Relaxed structures from a DFT study of Ge on Co's site at the prismatic ⟨a⟩ edge dislocation in Co (P63/mmc)

They can include metastable forms and reference structures, such as a clean host or a free molecule. Learned potentials proposed many of the starting structures, and made any amorphous part.

The defect in the dipole's cell (Co647Ge, net moment 1070.1 μB), relaxed in RPBE with the first 418 atoms held:
648
Lattice="34.2018 0 0 1.196 26.1624 0 0 0 8.156" pbc="T T T"
Co 17.907 1.325 0.001
Co 15.282 1.448 0.001
Co 33.582 1.363 0.001
Co 2.027 1.491 0.001
Co 4.681 1.609 0.001
Co 12.645 1.569 0.001
Co 7.336 1.68 0.001
Co 10.004 1.654 0.001
Co 19.279 3.416 0.001
Co 32.184 3.433 0.001
Co 0.604 3.548 0.001
Co 16.681 3.523 0.001
Co 14.055 3.643 0.001
Co 3.256 3.677 0.001
Co 5.948 3.788 0.001
Co 8.689 3.794 0.001
Co 11.393 3.764 0.001
Co 20.625 5.539 0.001
Co 23.17 5.476 0.001
Co 25.712 5.454 0
Co 28.258 5.478 0
Co 30.814 5.542 0
Co 18.069 5.632 0.001
Co 33.387 5.639 0
Co 15.489 5.74 0.001
Co 1.791 5.756 0
Co 4.462 5.893 0
Co 12.86 5.859 0.001
Co 7.307 5.96 0.001
Co 10.089 5.976 0.001
Co 24.451 7.643 0
Co 26.961 7.641 0
Co 21.945 7.691 0.001
Co 29.471 7.686 0
Co 19.448 7.778 0.001
Co 31.973 7.774 0
Co 16.964 7.889 0.001
Co 34.456 7.896 0.001
Co 14.511 8.026 0.001
Co 2.693 8.055 0.001
Co 12.108 8.194 0.001
Co 5.075 8.252 0.001
Co 7.418 8.374 0.002
Co 9.756 8.363 0.001
Co 25.699 9.824 0
Co 28.177 9.848 0
Co 20.755 9.941 0.001
Co 23.222 9.857 0
Co 30.647 9.928 0
Co 33.101 10.05 0.001
Co 18.301 10.056 0.001
Co 1.332 10.203 0.001
Co 15.864 10.191 0.001
Co 13.442 10.341 0.001
Co 3.75 10.373 0.001
Co 6.172 10.517 0.001
Co 11.025 10.488 0.001
Co 8.597 10.565 0.001
Co 19.579 12.227 0.001
Co 17.148 12.363 0.001
Co 34.24 12.359 0.001
Co 2.466 12.515 0.001
Co 14.72 12.501 0.001
Co 4.905 12.645 0.001
Co 12.286 12.629 0.001
Co 7.365 12.718 0.001
Co 9.833 12.71 0.001
Co 18.404 14.535 0.001
Co 1.202 14.665 0.001
Co 15.973 14.668 0.001
Co 3.648 14.791 0.001
Co 13.531 14.785 0.001
Co 6.114 14.875 0.001
Co 8.594 14.902 0.001
Co 11.071 14.87 0.001
Co 17.246 16.829 0.001
Co 2.369 16.935 0.001
Co 14.794 16.94 0.001
Co 4.845 17.024 0.001
Co 12.322 17.026 0.001
Co 7.337 17.072 0.001
Co 9.833 17.072 0.001
Co 16.109 19.079 0.001
Co 3.535 19.158 0.001
Co 6.054 19.223 0.001
Co 8.577 19.248 0.001
Co 11.097 19.229 0.001
Co 13.61 19.169 0.001
Co 4.732 21.344 0.001
Co 14.95 21.284 0.001
Co 7.291 21.399 0.001
Co 9.845 21.406 0.001
Co 12.396 21.365 0.001
Co 3.377 23.429 0.001
Co 16.319 23.366 0.001
Co 5.975 23.517 0.001
Co 11.141 23.542 0.001
Co 13.726 23.47 0.001
Co 8.561 23.56 0.001
Co 17.711 25.425 0.001
Co 1.986 25.481 0.001
Co 15.089 25.548 0.001
Co 4.62 25.599 0.001
Co 12.473 25.646 0.001
Co 7.243 25.683 0.001
Co 9.857 25.705 0.001
Co 16.566 0.744 2.04
Co 0.731 0.806 2.04
Co 3.376 0.924 2.04
Co 13.939 0.867 2.04
Co 6.025 1.021 2.04
Co 8.662 1.047 2.04
Co 11.309 0.97 2.04
Co 20.552 2.698 2.04
Co 30.901 2.732 2.04
Co 17.96 2.802 2.04
Co 33.513 2.845 2.04
Co 15.352 2.922 2.04
Co 1.942 2.969 2.04
Co 12.724 3.042 2.04
Co 4.597 3.087 2.04
Co 10.064 3.137 2.04
Co 7.308 3.195 2.04
Co 21.884 4.802 2.04
Co 24.435 4.759 2.039
Co 26.988 4.764 2.04
Co 29.547 4.817 2.04
Co 19.329 4.884 2.04
Co 32.116 4.905 2.04
Co 0.498 5.011 2.04
Co 16.766 4.986 2.04
Co 3.113 5.12 2.04
Co 14.178 5.092 2.04
Co 5.794 5.2 2.04
Co 8.76 5.176 2.04
Co 11.54 5.184 2.04
Co 23.183 6.936 2.039
Co 25.704 6.915 2.039
Co 28.227 6.94 2.039
Co 20.671 6.998 2.04
Co 30.746 7.003 2.039
Co 18.172 7.089 2.04
Co 33.251 7.098 2.04
Co 1.523 7.213 2.04
Co 15.695 7.195 2.04
Co 3.937 7.349 2.04
Co 13.263 7.314 2.04
Co 10.896 7.438 2.04
Co 6.281 7.463 2.041
Co 8.582 7.479 2.041
Co 21.96 9.141 2.04
Co 24.448 9.093 2.039
Co 26.944 9.091 2.039
Co 29.437 9.137 2.039
Co 19.489 9.227 2.04
Co 31.914 9.225 2.04
Co 17.037 9.339 2.04
Co 34.367 9.346 2.04
Co 2.593 9.495 2.04
Co 14.605 9.47 2.04
Co 12.192 9.616 2.04
Co 5.001 9.655 2.04
Co 9.791 9.741 2.04
Co 7.399 9.761 2.041
Co 20.752 11.383 2.04
Co 18.31 11.501 2.04
Co 33.081 11.494 2.04
Co 1.31 11.644 2.04
Co 15.879 11.634 2.04
Co 3.734 11.798 2.04
Co 13.454 11.774 2.04
Co 6.161 11.919 2.04
Co 11.028 11.897 2.04
Co 8.596 11.958 2.04
Co 17.136 13.806 2.04
Co 14.705 13.942 2.04
Co 2.472 13.952 2.04
Co 4.911 14.076 2.04
Co 7.362 14.142 2.04
Co 9.819 14.136 2.04
Co 12.267 14.062 2.04
Co 15.982 16.112 2.04
Co 3.635 16.233 2.04
Co 13.528 16.227 2.04
Co 6.105 16.314 2.04
Co 8.584 16.34 2.04
Co 11.061 16.309 2.04
Co 14.834 18.39 2.04
Co 4.811 18.475 2.04
Co 7.321 18.523 2.04
Co 9.83 18.522 2.04
Co 12.336 18.475 2.04
Co 16.21 20.536 2.04
Co 3.465 20.619 2.04
Co 13.654 20.628 2.04
Co 6.022 20.685 2.04
Co 8.568 20.71 2.04
Co 11.11 20.689 2.04
Co 4.695 22.818 2.04
Co 12.416 22.836 2.04
Co 14.999 22.752 2.04
Co 7.276 22.873 2.04
Co 9.846 22.879 2.04
Co 16.37 24.843 2.04
Co 3.33 24.912 2.04
Co 5.953 25.005 2.04
Co 8.555 25.049 2.04
Co 11.148 25.03 2.04
Co 13.756 24.95 2.04
Co 17.907 1.325 4.079
Co 15.282 1.448 4.079
Co 33.582 1.363 4.079
Co 2.027 1.491 4.079
Co 4.681 1.609 4.079
Co 12.645 1.569 4.079
Co 7.336 1.68 4.079
Co 10.004 1.654 4.079
Co 19.279 3.416 4.079
Co 32.184 3.433 4.079
Co 0.604 3.548 4.078
Co 16.681 3.523 4.079
Co 14.055 3.643 4.079
Co 3.256 3.677 4.079
Co 5.948 3.788 4.079
Co 8.689 3.794 4.079
Co 11.393 3.764 4.079
Co 20.625 5.539 4.079
Co 23.17 5.476 4.079
Co 25.712 5.454 4.078
Co 28.258 5.478 4.078
Co 30.814 5.542 4.078
Co 18.069 5.632 4.079
Co 33.387 5.639 4.078
Co 15.489 5.74 4.079
Co 1.791 5.756 4.078
Co 4.462 5.893 4.078
Co 12.86 5.859 4.079
Co 7.307 5.96 4.079
Co 10.089 5.976 4.079
Co 24.451 7.643 4.078
Co 26.961 7.641 4.078
Co 21.945 7.691 4.079
Co 29.471 7.686 4.078
Co 19.448 7.778 4.079
Co 31.973 7.774 4.078
Co 16.964 7.889 4.079
Co 34.456 7.897 4.079
Co 14.511 8.026 4.079
Co 2.693 8.055 4.079
Co 12.108 8.194 4.079
Co 5.075 8.252 4.079
Co 7.418 8.374 4.08
Co 9.756 8.363 4.079
Co 25.699 9.824 4.078
Co 28.177 9.848 4.078
Co 20.755 9.941 4.079
Co 23.222 9.857 4.078
Co 30.647 9.928 4.078
Co 33.101 10.05 4.079
Co 18.301 10.056 4.079
Co 1.332 10.203 4.079
Co 15.864 10.191 4.079
Co 13.442 10.341 4.079
Co 3.75 10.373 4.079
Co 6.172 10.517 4.079
Co 11.025 10.488 4.079
Co 8.597 10.565 4.079
Co 19.579 12.227 4.079
Co 17.148 12.363 4.079
Co 34.24 12.359 4.079
Co 2.466 12.515 4.079
Co 14.72 12.501 4.079
Co 4.905 12.645 4.079
Co 12.286 12.629 4.079
Co 7.365 12.718 4.079
Co 9.833 12.71 4.079
Co 18.404 14.535 4.079
Co 1.202 14.665 4.079
Co 15.973 14.668 4.079
Co 3.648 14.791 4.079
Co 13.531 14.785 4.079
Co 6.114 14.875 4.079
Co 8.594 14.902 4.079
Co 11.071 14.87 4.079
Co 17.246 16.829 4.079
Co 2.369 16.935 4.079
Co 14.794 16.94 4.079
Co 4.845 17.024 4.079
Co 12.322 17.026 4.079
Co 7.337 17.072 4.079
Co 9.833 17.072 4.079
Co 16.109 19.079 4.079
Co 3.535 19.158 4.079
Co 6.054 19.223 4.079
Co 8.577 19.248 4.079
Co 11.097 19.229 4.079
Co 13.61 19.169 4.079
Co 4.732 21.344 4.079
Co 14.95 21.284 4.079
Co 7.291 21.399 4.079
Co 9.845 21.406 4.079
Co 12.396 21.365 4.079
Co 3.377 23.429 4.079
Co 16.319 23.366 4.079
Co 5.975 23.517 4.079
Co 11.141 23.542 4.079
Co 13.726 23.47 4.079
Co 8.561 23.56 4.079
Co 17.711 25.425 4.079
Co 1.986 25.481 4.079
Co 15.089 25.548 4.079
Co 4.62 25.599 4.079
Co 12.473 25.646 4.079
Co 7.243 25.683 4.079
Co 9.857 25.705 4.079
Co 16.566 0.744 6.118
Co 0.731 0.806 6.118
Co 3.376 0.924 6.118
Co 13.939 0.867 6.118
Co 6.025 1.021 6.118
Co 8.662 1.047 6.118
Co 11.309 0.97 6.118
Co 20.552 2.698 6.118
Co 30.901 2.732 6.118
Co 17.96 2.802 6.118
Co 33.513 2.845 6.118
Co 15.352 2.922 6.118
Co 1.942 2.969 6.118
Co 12.724 3.042 6.118
Co 4.597 3.087 6.118
Co 10.064 3.137 6.118
Co 7.308 3.195 6.118
Co 21.884 4.802 6.118
Co 24.435 4.759 6.117
Co 26.988 4.764 6.118
Co 29.547 4.817 6.118
Co 19.329 4.884 6.118
Co 32.116 4.905 6.118
Co 0.498 5.011 6.118
Co 16.766 4.986 6.118
Co 3.113 5.12 6.118
Co 14.178 5.092 6.118
Co 5.794 5.2 6.118
Co 8.76 5.176 6.118
Co 11.54 5.184 6.118
Co 23.183 6.936 6.117
Co 25.704 6.915 6.117
Co 28.227 6.94 6.117
Co 20.671 6.998 6.118
Co 30.746 7.003 6.117
Co 18.172 7.089 6.118
Co 33.251 7.098 6.118
Co 1.523 7.213 6.118
Co 15.695 7.195 6.118
Co 3.937 7.349 6.118
Co 13.263 7.314 6.118
Co 10.896 7.438 6.118
Co 6.281 7.463 6.119
Co 8.582 7.479 6.119
Co 21.96 9.141 6.118
Co 24.448 9.093 6.117
Co 26.944 9.091 6.117
Co 29.437 9.137 6.117
Co 19.489 9.227 6.118
Co 31.914 9.225 6.118
Co 17.037 9.339 6.118
Co 34.367 9.346 6.118
Co 2.593 9.495 6.118
Co 14.605 9.47 6.118
Co 12.192 9.616 6.118
Co 5.001 9.655 6.118
Co 9.791 9.741 6.118
Co 7.399 9.761 6.119
Co 20.752 11.383 6.118
Co 18.31 11.501 6.118
Co 33.081 11.494 6.118
Co 1.31 11.644 6.118
Co 15.879 11.634 6.118
Co 3.734 11.798 6.118
Co 13.454 11.774 6.118
Co 6.161 11.919 6.118
Co 11.028 11.897 6.118
Co 8.596 11.958 6.118
Co 17.136 13.806 6.118
Co 14.705 13.942 6.118
Co 2.472 13.952 6.118
Co 4.911 14.076 6.118
Co 7.362 14.142 6.118
Co 9.819 14.136 6.118
Co 12.267 14.062 6.118
Co 15.982 16.112 6.118
Co 3.635 16.233 6.118
Co 13.528 16.227 6.118
Co 6.105 16.314 6.118
Co 8.584 16.34 6.118
Co 11.061 16.309 6.118
Co 14.834 18.39 6.118
Co 4.811 18.475 6.118
Co 7.321 18.523 6.118
Co 9.83 18.522 6.118
Co 12.336 18.475 6.118
Co 16.21 20.536 6.118
Co 3.465 20.619 6.118
Co 13.654 20.628 6.118
Co 6.022 20.685 6.118
Co 8.568 20.71 6.118
Co 11.11 20.689 6.118
Co 4.695 22.818 6.118
Co 12.416 22.836 6.118
Co 14.999 22.752 6.118
Co 7.276 22.873 6.118
Co 9.846 22.879 6.118
Co 16.37 24.843 6.118
Co 3.33 24.912 6.118
Co 5.953 25.005 6.118
Co 8.555 25.049 6.118
Co 11.148 25.03 6.118
Co 13.756 24.95 6.118
Co 23.133 1.132 0.001
Co 25.722 1.107 0
Co 28.316 1.147 0.001
Co 20.52 1.222 0.001
Co 30.944 1.248 0.001
Co 21.865 3.33 0.001
Co 24.434 3.284 0
Co 27.001 3.288 0.001
Co 29.58 3.34 0.001
Co 24.464 12.031 0.001
Co 26.92 12.021 0
Co 22.016 12.107 0.001
Co 29.372 12.084 0.001
Co 31.811 12.204 0
Co 25.689 14.21 0
Co 28.123 14.242 0.001
Co 23.256 14.274 0.001
Co 20.83 14.397 0.001
Co 30.551 14.358 0.001
Co 32.975 14.512 0.001
Co 24.496 16.428 0.003
Co 26.891 16.401 0.005
Co 22.093 16.558 0
Co 19.679 16.7 0.001
Co 31.697 16.66 0
Co 34.122 16.812 0.001
Co 23.396 18.728 0.002
Co 30.367 18.799 0.002
Co 21.021 18.857 0.002
Co 32.772 18.947 0.001
Co 18.585 18.972 0
Co 1.038 19.063 0
Co 20.078 21.079 0.002
Co 17.506 21.184 0.001
Co 33.792 21.153 0.002
Co 2.167 21.259 0.001
Co 24.177 23.046 0.004
Co 21.53 23.139 -0.001
Co 29.689 23.077 0.004
Co 32.344 23.197 0
Co 18.916 23.252 0.001
Co 34.97 23.319 0.001
Co 25.614 25.103 0.001
Co 28.236 25.117 0.001
Co 22.959 25.204 0.003
Co 30.897 25.235 0.002
Co 20.33 25.309 0.001
Co 33.547 25.358 0.001
Co 24.423 0.446 2.04
Co 21.805 0.521 2.04
Co 27.026 0.461 2.04
Co 19.187 0.625 2.04
Co 29.652 0.559 2.04
Co 32.29 0.681 2.04
Co 23.14 2.619 2.04
Co 25.717 2.597 2.04
Co 28.299 2.638 2.04
Co 23.212 11.299 2.039
Co 25.688 11.264 2.039
Co 28.168 11.288 2.039
Co 30.634 11.368 2.039
Co 26.917 13.447 2.039
Co 21.999 13.542 2.04
Co 24.452 13.462 2.04
Co 29.377 13.516 2.039
Co 31.819 13.641 2.04
Co 19.565 13.669 2.04
Co 34.247 13.798 2.04
Co 25.696 15.61 2.04
Co 28.112 15.648 2.04
Co 23.263 15.688 2.04
Co 20.845 15.833 2.04
Co 30.539 15.781 2.04
Co 18.421 15.979 2.04
Co 32.958 15.951 2.04
Co 1.186 16.107 2.04
Co 24.538 17.811 2.04
Co 26.882 17.824 2.041
Co 29.242 17.884 2.04
Co 22.178 17.985 2.039
Co 19.772 18.146 2.04
Co 31.615 18.096 2.04
Co 17.316 18.277 2.04
Co 34.041 18.261 2.04
Co 2.314 18.385 2.04
Co 24.007 20.178 2.04
Ge 26.961 20.242 2.036
Co 29.909 20.246 2.04
Co 21.382 20.311 2.04
Co 18.773 20.426 2.04
Co 32.505 20.402 2.04
Co 35.103 20.521 2.04
Co 25.548 22.337 2.04
Co 22.845 22.419 2.04
Co 28.338 22.358 2.04
Co 20.205 22.529 2.04
Co 31.038 22.489 2.04
Co 17.592 22.647 2.04
Co 33.68 22.615 2.04
Co 2.096 22.729 2.04
Co 26.929 24.442 2.04
Co 24.272 24.502 2.04
Co 29.585 24.539 2.04
Co 21.622 24.607 2.04
Co 18.991 24.725 2.04
Co 32.25 24.673 2.04
Co 34.897 24.8 2.04
Co 23.133 1.132 4.078
Co 25.722 1.107 4.079
Co 28.316 1.147 4.078
Co 20.52 1.222 4.079
Co 30.944 1.248 4.079
Co 21.865 3.33 4.079
Co 24.434 3.284 4.078
Co 27.001 3.288 4.079
Co 29.58 3.34 4.079
Co 24.464 12.031 4.078
Co 26.92 12.021 4.078
Co 22.016 12.107 4.079
Co 29.372 12.084 4.078
Co 31.811 12.204 4.079
Co 25.689 14.21 4.079
Co 28.123 14.241 4.078
Co 23.256 14.274 4.078
Co 20.83 14.397 4.079
Co 30.551 14.358 4.078
Co 32.975 14.512 4.079
Co 24.496 16.428 4.077
Co 26.891 16.401 4.075
Co 29.289 16.498 4.082
Co 22.093 16.558 4.08
Co 19.679 16.7 4.079
Co 31.697 16.66 4.08
Co 34.122 16.812 4.079
Co 23.396 18.728 4.078
Co 25.712 18.667 4.119
Co 28.026 18.695 4.094
Co 30.367 18.798 4.078
Co 21.021 18.857 4.078
Co 32.773 18.947 4.079
Co 18.585 18.972 4.079
Co 1.038 19.063 4.08
Co 28.559 20.944 4.106
Co 22.685 20.987 4.084
Co 25.347 20.951 4.106
Co 31.192 21.04 4.083
Co 20.078 21.079 4.079
Co 17.506 21.184 4.079
Co 33.792 21.153 4.078
Co 2.167 21.259 4.079
Co 26.942 22.914 4.093
Co 24.176 23.045 4.076
Co 21.53 23.139 4.08
Co 29.689 23.076 4.076
Co 32.344 23.197 4.08
Co 18.916 23.252 4.079
Co 34.97 23.319 4.079
Co 25.615 25.103 4.079
Co 28.236 25.117 4.079
Co 22.959 25.204 4.077
Co 30.897 25.235 4.078
Co 20.33 25.309 4.079
Co 33.547 25.358 4.079
Co 24.421 0.449 6.118
Co 21.803 0.522 6.118
Co 27.028 0.465 6.118
Co 19.186 0.625 6.118
Co 29.654 0.56 6.118
Co 32.29 0.681 6.118
Co 23.14 2.62 6.118
Co 25.717 2.599 6.118
Co 28.3 2.639 6.118
Co 23.212 11.298 6.117
Co 25.688 11.263 6.117
Co 28.168 11.287 6.117
Co 30.634 11.368 6.117
Co 26.918 13.445 6.117
Co 21.998 13.541 6.118
Co 24.451 13.459 6.117
Co 29.378 13.514 6.117
Co 31.819 13.642 6.118
Co 19.565 13.669 6.118
Co 34.247 13.799 6.118
Co 25.693 15.605 6.118
Co 28.115 15.642 6.118
Co 23.261 15.685 6.118
Co 20.844 15.832 6.118
Co 30.541 15.782 6.118
Co 18.42 15.979 6.118
Co 32.957 15.952 6.118
Co 1.186 16.107 6.118
Co 24.534 17.803 6.118
Co 26.885 17.791 6.118
Co 29.228 17.899 6.118
Co 22.179 17.986 6.118
Co 19.773 18.144 6.118
Co 31.606 18.1 6.118
Co 17.317 18.277 6.118
Co 34.037 18.261 6.118
Co 2.313 18.385 6.118
Co 24.081 20.175 6.117
Co 26.942 20.233 6.117
Co 21.382 20.309 6.118
Co 29.855 20.254 6.117
Co 18.775 20.426 6.118
Co 32.506 20.401 6.118
Co 35.101 20.521 6.118
Co 22.854 22.414 6.118
Co 25.54 22.357 6.118
Co 28.343 22.369 6.117
Co 20.207 22.528 6.118
Co 31.031 22.488 6.118
Co 17.593 22.646 6.118
Co 33.679 22.614 6.118
Co 2.095 22.729 6.118
Co 24.262 24.513 6.118
Co 26.929 24.456 6.118
Co 29.594 24.549 6.118
Co 21.621 24.607 6.118
Co 18.991 24.724 6.118
Co 32.251 24.673 6.118
Co 34.897 24.8 6.118
Co 25.712 18.667 8.119
Co 28.026 18.695 8.143
Co 28.561 20.945 8.128
Co 25.347 20.951 8.127
Co 26.942 22.914 8.142
Co 29.289 16.498 8.154
Co 22.685 20.987 8.152
Co 31.192 21.04 8.153
